Relaxed structures: amorphous Si33Te49Se18

A learned potential made each cell by melting and quenching, and DFT then relaxed it at 0 K.

A cell of the glass, with its volume free (18 Se, 33 Si and 49 Te atoms), relaxed in r2SCAN+rVV10:
100
Lattice="15.3769 0 0 0 15.3769 0 0 0 15.3769" pbc="T T T"
Se 4.139 11.145 0.227
Te 9.863 8.453 0.414
Si 9.302 12.082 0.741
Te 7.73 10.121 0.783
Si 7.294 3.532 1.073
Si 8.651 0.236 1.404
Si 12.393 14.232 1.441
Se 7.872 13.508 1.837
Se 3.643 14.213 1.839
Te 14.107 3.535 1.907
Te 11.558 11.857 1.865
Te 10.951 0.769 2.249
Te 7.016 5.763 2.173
Si 3.746 11.997 2.34
Te 2.703 4.736 2.547
Te 12.74 7.507 2.641
Te 14.623 14.46 2.588
Se 10.475 4.175 2.697
Te 7.22 1.755 2.84
Si 10.266 7.904 2.821
Si 12.549 5.03 3.197
Se 1.863 11.035 3.223
Si 9.208 5.91 3.414
Si 0.689 3.526 3.577
Te 4.518 7.977 4.041
Se 5.25 11.577 3.988
Te 1.516 1.381 4.389
Si 2.623 6.372 4.438
Te 9.219 9.562 4.382
Se 0.516 7.25 4.645
Si 3.492 10.209 4.594
Si 13.748 14.039 4.947
Te 11.252 13.694 5.146
Si 15.307 5.077 5.196
Te 12.878 4.817 5.68
Se 8.805 5.715 5.66
Te 14.349 11.907 6.168
Si 9.181 7.891 6.279
Te 14.203 0.704 6.378
Te 4.611 3.362 6.364
Si 2.916 5.226 6.486
Si 11.753 0.123 6.84
Te 10.495 2.357 6.812
Te 7.628 12.522 6.858
Te 2.768 10.114 6.97
Se 0.868 4.468 7.167
Te 1.506 12.54 7.151
Te 11.242 7.898 7.713
Te 7.141 8.483 7.66
Te 6.972 0.795 7.751
Te 10.752 10.567 8.116
Si 8.225 10.622 8.384
Te 3.793 6.57 8.451
Si 9.359 0.997 8.553
Si 5.113 4.419 8.597
Si 6.689 13.887 8.747
Se 10.736 14.575 8.719
Te 7.55 4.744 9.114
Te 4.29 13.44 9.348
Se 2.288 2.468 9.594
Te 14.765 5.365 10.317
Si 4.224 3.33 10.493
Te 4.817 10.88 10.468
Si 7.335 11.203 10.483
Te 12.386 3.921 10.587
Te 13.83 1.407 10.787
Te 7.963 13.588 10.925
Te 0.809 14.464 10.941
Te 9.589 1.726 10.97
Se 12.621 8.549 11.045
Te 0.577 10.483 10.951
Si 7.513 3.151 11.06
Te 12.254 12.446 11.145
Si 0.927 1.619 11.23
Se 5.684 1.774 11.33
Te 6.168 7.953 11.753
Si 13.603 10.474 11.889
Si 14.163 7.152 11.97
Te 8.349 9.627 12.132
Te 3.755 5.169 12.171
Te 9.593 6.146 12.286
Te 0.943 8.33 12.625
Si 7.863 4.429 12.955
Si 11.561 4.766 13.049
Si 1.856 14.744 13.232
Se 4.103 14.25 13.335
Te 1.562 1.862 13.639
Si 12.033 12.572 13.648
Si 5.739 5.075 13.757
Se 9.731 12.476 13.893
Te 13.422 6.05 14.114
Te 8.179 0.632 14.336
Te 13.381 10.575 14.397
Te 12.895 14.788 14.399
Te 5.577 7.499 14.456
Si 8.771 3.062 14.637
Se 11.093 3.159 14.595
Se 1.038 13.252 14.723
Si 3.289 13.213 15.187
Se 5.284 3.437 15.284

A cell of the glass, with its volume free (18 Se, 33 Si and 49 Te atoms), relaxed in r2SCAN+rVV10:
100
Lattice="15.2278 0 0 0 15.2278 0 0 0 15.2278" pbc="T T T"
Te 6.815 1.125 0.01
Si 9.169 6.919 0.146
Si 11.652 14.623 0.082
Se 5.777 6.078 0.184
Se 4.905 13.243 0.17
Si 10.178 12.839 0.554
Te 11.422 10.678 0.954
Si 7.824 3.254 1.121
Si 14.661 2 1.203
Te 12.701 5.467 1.532
Te 2.586 4.806 1.59
Te 1.716 10.973 1.613
Te 10.011 2.318 1.944
Te 13.336 15.167 1.888
Te 8.212 12.852 2.069
Si 6.474 6.233 2.365
Te 8.705 7.431 2.564
Te 3.759 0.957 2.654
Si 2.406 3.001 3.33
Te 6.632 3.862 3.259
Si 11.534 10.875 3.446
Te 15.179 2.485 3.64
Se 5.082 11.773 3.577
Si 2.965 6.178 3.674
Te 4.972 7.726 3.699
Te 0.957 7.695 3.842
Si 2.789 11.542 3.82
Te 11.98 8.483 4.131
Te 13.645 12.121 4.1
Te 9.547 12.115 4.457
Te 7.269 15.137 4.79
Si 3.66 14.986 4.882
Te 1.676 13.461 5.047
Te 12.261 4.618 5.086
Si 5.387 13.471 5.088
Te 3.18 4.282 5.357
Te 2.077 9.666 5.405
Te 9.409 3.877 5.883
Si 12.65 13.047 6.205
Te 11.259 15.159 6.217
Si 12.241 9.057 6.562
Se 3.875 1.008 6.775
Si 6.239 0.861 6.928
Te 6.977 10.481 6.955
Si 12.863 3.839 7.344
Te 11.151 11.258 7.255
Si 5.579 12.579 7.293
Se 14.527 2.189 7.403
Te 6.983 3.133 7.498
Se 14.304 8.821 7.542
Se 14.388 13.731 7.54
Se 11.091 7.423 7.663
Si 13.154 0.421 7.802
Te 3.195 12.094 8.159
Te 10.632 3.033 8.255
Se 4.418 8.476 8.639
Si 13.093 7.28 8.73
Te 6.718 14.301 8.719
Se 14.041 5.216 8.81
Te 3.832 4.896 9.221
Si 6.423 9.446 9.181
Te 8.234 7.803 9.74
Te 10.444 14.256 10.127
Te 12.576 0.776 10.233
Si 3.946 7.088 10.39
Te 14.603 11.526 10.372
Si 3.829 11.388 10.536
Te 5.283 1.819 10.838
Se 13.042 7.614 11.001
Te 6.286 11.175 11.031
Se 1.292 2.391 11.185
Si 3.373 3.382 11.189
Te 1.682 7.742 11.243
Te 2.964 13.734 11.336
Se 10.979 10.544 11.524
Si 13.13 9.835 11.553
Si 7.408 7.199 12.042
Si 2.606 9.95 11.998
Si 10.943 12.785 12.142
Se 5.132 7.398 12.298
Te 8.051 4.778 12.373
Si 0.622 11.02 12.478
Te 4.877 0.084 12.983
Se 3.313 4.397 13.225
Te 8.718 1.436 13.28
Si 1.309 3.287 13.299
Te 12.95 13.68 13.366
Te 8.891 12.733 13.62
Se 12.134 2.773 13.665
Te 1.42 13.143 13.685
Se 14.964 4.855 13.786
Te 8.343 8.743 13.817
Te 14.28 9.639 13.824
Se 3.806 9.918 13.945
Te 11.58 6.92 14.691
Si 10.677 1.477 14.887
Si 7.79 5.108 14.856
Te 1.468 1.468 15.034
Si 3.269 11.878 15.045
Si 13.57 3.695 15.2

A cell of the glass, with its volume free (18 Se, 33 Si and 49 Te atoms), relaxed in r2SCAN+rVV10:
100
Lattice="14.9839 0 0 0 14.9839 0 0 0 14.9839" pbc="T T T"
Te 0.653 13.569 0.079
Te 10.196 1.578 0.281
Te 5.884 10.202 0.264
Te 10.608 7.426 0.463
Te 14.331 9.425 0.575
Te 0.58 3.98 0.703
Te 12.917 5.816 0.854
Te 10.626 11.416 0.91
Te 13.814 1.86 0.979
Te 7.802 13.505 0.964
Si 11.963 9.332 1.37
Si 2.716 13.079 1.5
Se 7.581 4.793 1.69
Te 4.085 0.248 1.761
Te 7.809 8.284 2.549
Te 11.683 3.985 2.584
Te 7.406 2.488 2.769
Te 13.022 13.664 2.82
Te 3.574 4.113 3.053
Si 11.438 11.767 3.285
Se 1.191 0.999 3.355
Te 6.057 11.712 3.399
Si 8.216 5.983 3.547
Te 12.28 9.462 3.88
Te 2.105 12.256 3.912
Si 6.219 9.306 4.245
Si 5.71 3.547 4.289
Si 1.869 2.894 4.461
Te 10.508 5.575 4.513
Se 4.028 8.689 4.573
Te 14.882 4.423 4.73
Te 9.543 12.522 4.774
Si 1.046 14.332 4.96
Si 13.666 14.209 5.184
Te 6.57 5.594 5.459
Se 8.925 1.399 5.842
Te 5.106 1.535 5.782
Te 5.914 12.955 5.89
Te 12.646 1.426 5.993
Te 7.672 9.247 6.292
Si 2.634 2.178 6.56
Si 3.838 9.703 6.682
Se 13.128 12.532 6.651
Te 0.452 7.642 6.797
Si 10.903 13.027 6.836
Se 1.994 0.014 6.986
Si 10.615 0.41 7.133
Si 0.194 5.154 7.136
Si 5.867 10.783 7.126
Te 1.809 10.967 7.157
Si 7.245 1.543 7.376
Te 11.011 8.118 7.597
Te 4.19 7.672 8.17
Te 2.202 3.971 8.263
Te 13.056 4.523 8.48
Te 7.1 3.696 8.653
Se 10.126 11.932 8.732
Se 7.267 14.656 8.702
Si 14.515 8.034 9.132
Si 12.502 6.878 9.212
Si 11.375 10.048 9.201
Te 10.696 1.479 9.429
Te 13.87 10.487 9.398
Se 14.745 0.807 9.598
Te 6.099 11.161 9.589
Te 7.792 7.188 9.79
Si 5.726 8.689 9.867
Te 3.914 0.967 10.168
Si 8.479 0.684 10.397
Te 1.385 7.171 10.56
Si 1.566 0.268 10.966
Si 7.145 2.606 10.975
Te 1.671 12.692 10.956
Te 4.563 5.342 11.062
Te 10.404 9.497 11.47
Te 11.645 7.006 11.624
Si 14.031 1.367 11.682
Si 4.857 2.785 11.672
Si 7.049 5.937 11.807
Se 4.416 8.705 11.794
Te 8.864 13.744 11.976
Te 12.612 3.414 12.156
Se 8.353 4.101 12.238
Se 12.704 14.768 12.705
Se 1.056 1.507 12.779
Te 0.715 5.492 12.889
Te 13.877 10.324 12.952
Te 4.565 13.398 13.098
Si 3.198 5.241 13.299
Si 0.881 11.853 13.255
Se 7.359 7.133 13.718
Se 3.956 3.098 13.799
Si 5.331 8.169 13.823
Si 12.292 1.666 13.945
Se 6.722 1.441 14.02
Se 2.365 10.258 13.969
Si 8.562 0.051 14.105
Si 3.853 11.713 14.849
Se 3.829 6.788 14.895
Si 5.71 14.579 14.976

A cell of the glass, with its volume free (18 Se, 33 Si and 49 Te atoms), relaxed in r2SCAN+rVV10:
100
Lattice="15.157 0 0 0 15.157 0 0 0 15.157" pbc="T T T"
Se 4.317 2.605 0.017
Si 2.633 1.081 0.156
Te 9.488 9.972 0.236
Te 0.132 6.204 0.548
Te 8.456 1.475 0.734
Si 13.301 7.713 0.713
Si 15.064 1.078 0.902
Te 14.439 13.826 1.241
Te 12.886 2.241 1.338
Se 6.714 5.775 1.307
Se 10.618 13.745 1.431
Si 6.778 14.823 1.426
Te 2.431 9.636 1.62
Si 8.803 6.563 1.848
Se 7.507 12.766 1.934
Si 12.406 15.018 2.092
Se 1.756 1.459 2.229
Se 3.369 5.696 2.211
Si 1.714 7.296 2.188
Te 10.152 4.538 2.573
Te 15.12 10.295 2.646
Se 12.157 8.027 2.731
Te 5.559 0.94 3.225
Te 5.111 12.068 3.515
Si 12.009 5.901 3.697
Si 10.406 13.546 3.706
Te 8.733 8.219 3.802
Te 14.4 5.04 4.045
Se 11.379 11.49 4.086
Se 4.848 8.537 4.162
Se 11.892 0.055 4.32
Si 4.056 6.397 4.286
Si 0.753 7.093 4.355
Si 6.051 14.078 4.637
Si 8.417 13.922 5.002
Se 5.932 5.349 5.098
Te 2.729 12.249 5.078
Si 6.651 7.553 5.153
Te 15.114 9.249 5.348
Se 2.31 6.098 5.747
Te 0.084 14.608 5.742
Te 8.924 1.133 5.823
Te 11.967 5.3 6.149
Te 14.632 2.1 6.164
Si 11.048 11.399 6.347
Te 8.644 12.06 6.75
Si 5.318 14.588 6.811
Te 11.176 8.927 6.883
Te 9.356 4.659 7.065
Si 3.557 11.63 7.327
Si 7.12 0.817 7.526
Te 7.409 8.35 7.459
Se 3.547 9.352 7.494
Te 3.443 0.946 7.556
Te 12.712 12.833 7.657
Si 1.445 14.587 7.873
Se 5.48 12.659 8.055
Te 14.94 8.123 8.214
Te 6.333 3.093 8.381
Si 13.801 1.925 8.538
Si 5.285 8.683 8.797
Te 11.383 1.253 8.86
Si 12.739 9.091 8.862
Te 1.737 12.333 8.917
Te 13.782 4.265 9.492
Te 4.628 6.389 9.584
Si 12.229 11.264 9.559
Te 7.828 14.915 9.729
Te 0.134 0.355 9.822
Te 9.665 5.085 9.754
Si 11.503 3.372 10.177
Te 9.748 11.318 10.179
Si 6.378 1.674 10.451
Te 1.202 9.38 10.645
Te 5.981 10.106 10.771
Te 12.197 7.902 11.068
Se 4.307 1.315 11.412
Se 13.493 11.744 11.42
Si 3.639 7.109 11.786
Te 1.143 6.941 11.89
Si 4.264 9.297 12.481
Si 12.576 9.927 12.545
Te 7.5 2.674 12.594
Te 11.036 0.221 12.677
Te 11.605 2.896 12.729
Se 2.453 10.568 12.797
Te 8.309 6.824 12.988
Te 10.398 11.254 13.028
Te 7.424 13.554 13.101
Si 5.356 1.51 13.448
Te 4.444 5.431 13.478
Si 8.718 0.526 13.567
Se 0.798 1.561 14.01
Te 11.821 6.355 14.356
Si 6.266 6.85 14.466
Te 3.292 13.88 14.574
Si 5.676 14.657 14.553
Te 5.393 9.199 14.78
Te 13.747 9.991 14.827
Si 9.676 7.507 14.988

A cell of the glass, with its volume free (18 Se, 33 Si and 49 Te atoms), relaxed in r2SCAN+rVV10:
100
Lattice="15.2934 0 0 0 15.2934 0 0 0 15.2934" pbc="T T T"
Si 14.284 7.639 0.064
Se 4.191 13.756 0.218
Te 8.488 12.114 0.622
Si 6.294 14.753 0.596
Te 10.394 2.381 0.846
Te 6.301 1.906 0.945
Se 6.324 6.253 0.933
Te 2.316 0.565 0.968
Si 6.831 8.501 1.106
Te 4.646 9.767 1.206
Te 10.097 6.428 1.276
Te 0.619 2.873 1.622
Te 14.35 13.136 1.622
Te 11.679 10.074 1.756
Si 14.162 10.633 1.793
Si 2.795 4.289 1.924
Se 14.015 6.948 2.245
Si 8.408 1.836 2.315
Si 7.289 13.57 2.348
Si 10.247 4.26 2.509
Si 11.865 7.677 2.557
Se 2.239 6.284 2.874
Te 8.04 9.222 3.188
Si 5.723 10.248 3.405
Se 4.17 3.451 3.539
Se 8.266 3.754 3.568
Te 8.68 15.106 3.799
Te 12.24 3.711 3.896
Te 15.254 10.273 4.032
Te 5.716 12.643 4.108
Si 14.704 12.748 4.113
Si 3.65 5.473 4.535
Se 5.543 6.753 4.58
Se 11.275 7.622 4.785
Si 5.061 8.95 5.213
Se 0.876 14.126 5.224
Se 12.798 13.272 5.279
Si 12.246 5.669 5.474
Te 14.703 5.852 5.665
Te 5.334 0.579 5.779
Se 3.081 9.58 6.203
Si 14.284 14.566 6.509
Te 13.485 1.609 6.807
Te 2.61 5.085 6.816
Te 6.58 4.028 6.984
Te 6.712 9.573 7.012
Se 11.055 5.012 7.341
Te 8.913 2.12 7.411
Te 14.956 8.016 7.391
Te 8.483 13.449 7.397
Si 7.197 0.275 7.496
Te 10.806 15.214 7.462
Si 4.277 1.254 7.966
Si 4.303 3.615 7.994
Si 4.453 9.996 8.025
Te 10.772 8.594 8.405
Te 7.428 6.188 8.675
Te 4.867 12.422 8.66
Si 14.417 13.509 8.659
Te 2.056 0.348 8.807
Te 12.033 12.385 8.803
Si 13.061 7.569 8.926
Te 0.859 11.693 8.912
Si 12.53 5.295 9.114
Te 14.425 3.653 9.287
Se 5.913 0.578 9.415
Se 3.583 8.594 9.61
Si 2.692 13.29 9.63
Si 11.675 10.17 10.117
Te 3.955 4.177 10.406
Si 5.889 5.778 10.622
Te 7.646 8.804 10.557
Te 14.183 15.075 10.621
Te 9.945 0.086 10.706
Te 13.851 9.126 10.738
Si 11.969 13.895 10.923
Si 5.336 8.013 10.991
Te 10.985 5.094 11.126
Te 15.087 5.65 11.207
Te 10.063 10.915 11.918
Te 2.367 13.024 12.169
Se 6.291 13.004 12.496
Si 12.976 5.499 12.623
Te 7.093 4.881 12.678
Te 0.971 2.363 12.813
Se 4.661 1.049 12.894
Te 12.236 12.354 12.884
Si 4.402 14.07 13.2
Te 4.298 8.001 13.275
Te 9.349 0.205 13.458
Te 12.331 7.641 13.799
Si 6.467 6.888 14.025
Si 3.001 1.935 14.218
Te 8.077 8.821 14.219
Si 7.628 13.833 14.194
Se 13.086 3.859 14.296
Si 0.049 3.926 14.558
Te 1.006 6.295 14.618
Te 3.862 4.238 14.902
Se 15.251 9.738 15.28

A cell of the glass, with its volume free (18 Se, 33 Si and 49 Te atoms), relaxed in r2SCAN+rVV10:
100
Lattice="15.2267 0 0 0 15.2267 0 0 0 15.2267" pbc="T T T"
Si 11.441 3.548 0.042
Se 3.259 14.043 0.121
Si 4.153 0.893 0.612
Se 9.734 13.408 0.811
Te 2.59 4.73 0.899
Si 4.829 9.159 0.857
Se 0.456 1.186 1.082
Si 10.16 5.106 1.116
Si 2.42 2.297 1.418
Te 14.869 12.784 1.408
Te 6.219 7.184 1.554
Si 1.531 14.449 1.616
Te 11.582 1.627 1.7
Se 8.129 4.243 1.729
Se 5.84 0.896 2.165
Te 3.781 10.298 2.83
Se 11.119 5.611 3.136
Si 9.148 4.632 3.748
Te 2.752 14.036 3.779
Te 2.732 2.711 3.864
Te 11.837 11.987 3.903
Si 14.232 12.811 3.854
Si 4.375 0.766 3.977
Te 0.189 5.982 4.141
Te 7.765 9.858 4.274
Te 4.507 5.713 4.627
Te 8.283 13.76 4.582
Si 5.306 9.724 4.745
Te 0.39 11.076 5.049
Te 14.265 15.105 4.994
Se 8.094 6.112 5.135
Te 9.084 2.548 5.172
Si 2.208 5.927 5.64
Si 7.212 11.826 5.756
Si 4.817 7.814 6.028
Se 4.951 11.584 6.06
Te 5.252 0.598 6.248
Si 12.021 11.929 6.438
Te 14.149 6.805 6.482
Si 8.152 4.359 6.617
Te 12.758 2.916 6.851
Te 2.479 8.068 6.951
Te 10.973 9.694 6.984
Si 14.343 11.944 7.042
Si 9.009 13.911 6.977
Se 2.163 14.304 7.103
Te 1.784 3.896 7.17
Si 15.104 14.145 7.202
Se 11.249 13.904 7.377
Si 14.601 4.53 7.576
Se 6.168 3.935 7.672
Te 6.653 7.959 7.833
Se 8.013 12.066 7.879
Te 8.053 0.78 8.058
Te 9.87 5.299 8.325
Te 0.379 10.573 8.747
Si 11.348 3.221 8.937
Si 6.281 5.774 9.049
Te 14.194 0.097 9.261
Si 2.712 14.229 9.315
Si 11.243 9.629 9.518
Te 12.742 7.627 9.557
Te 4.02 1.117 9.829
Te 4.237 12.308 9.762
Te 10.162 1.224 9.867
Te 15.158 4.196 9.978
Te 4.015 5.598 10.158
Te 12.059 11.861 10.394
Se 9.225 9.119 10.513
Te 8.167 5.355 10.738
Si 0.804 14.434 10.745
Si 14.391 11.149 10.847
Te 12.637 3.762 11.141
Te 1.542 8.167 11.123
Se 5.792 8.892 11.553
Si 3.504 0.326 12.144
Te 13.023 6.703 12.24
Si 4.805 6.924 12.155
Se 0.166 12.7 12.158
Te 8.477 12.78 12.231
Se 1.24 0.715 12.437
Te 4.017 13.065 12.435
Si 8.991 10.32 12.465
Te 14.646 9.196 12.608
Si 2.73 7.207 13.158
Te 9.87 3.053 13.305
Te 6.424 5.335 13.297
Si 7.078 9.274 13.429
Te 12.131 14.565 13.441
Te 1.749 4.918 13.461
Te 4.929 1.796 13.622
Si 10.38 12.812 13.905
Te 10.963 10.373 14.058
Se 8.634 1.066 14.311
Te 13.582 4.533 14.59
Te 9.969 6.979 14.646
Si 7.493 7.258 14.605
Se 6.097 10.706 14.924
Si 10.52 0.154 15.214
Te 2.505 8.652 15.18
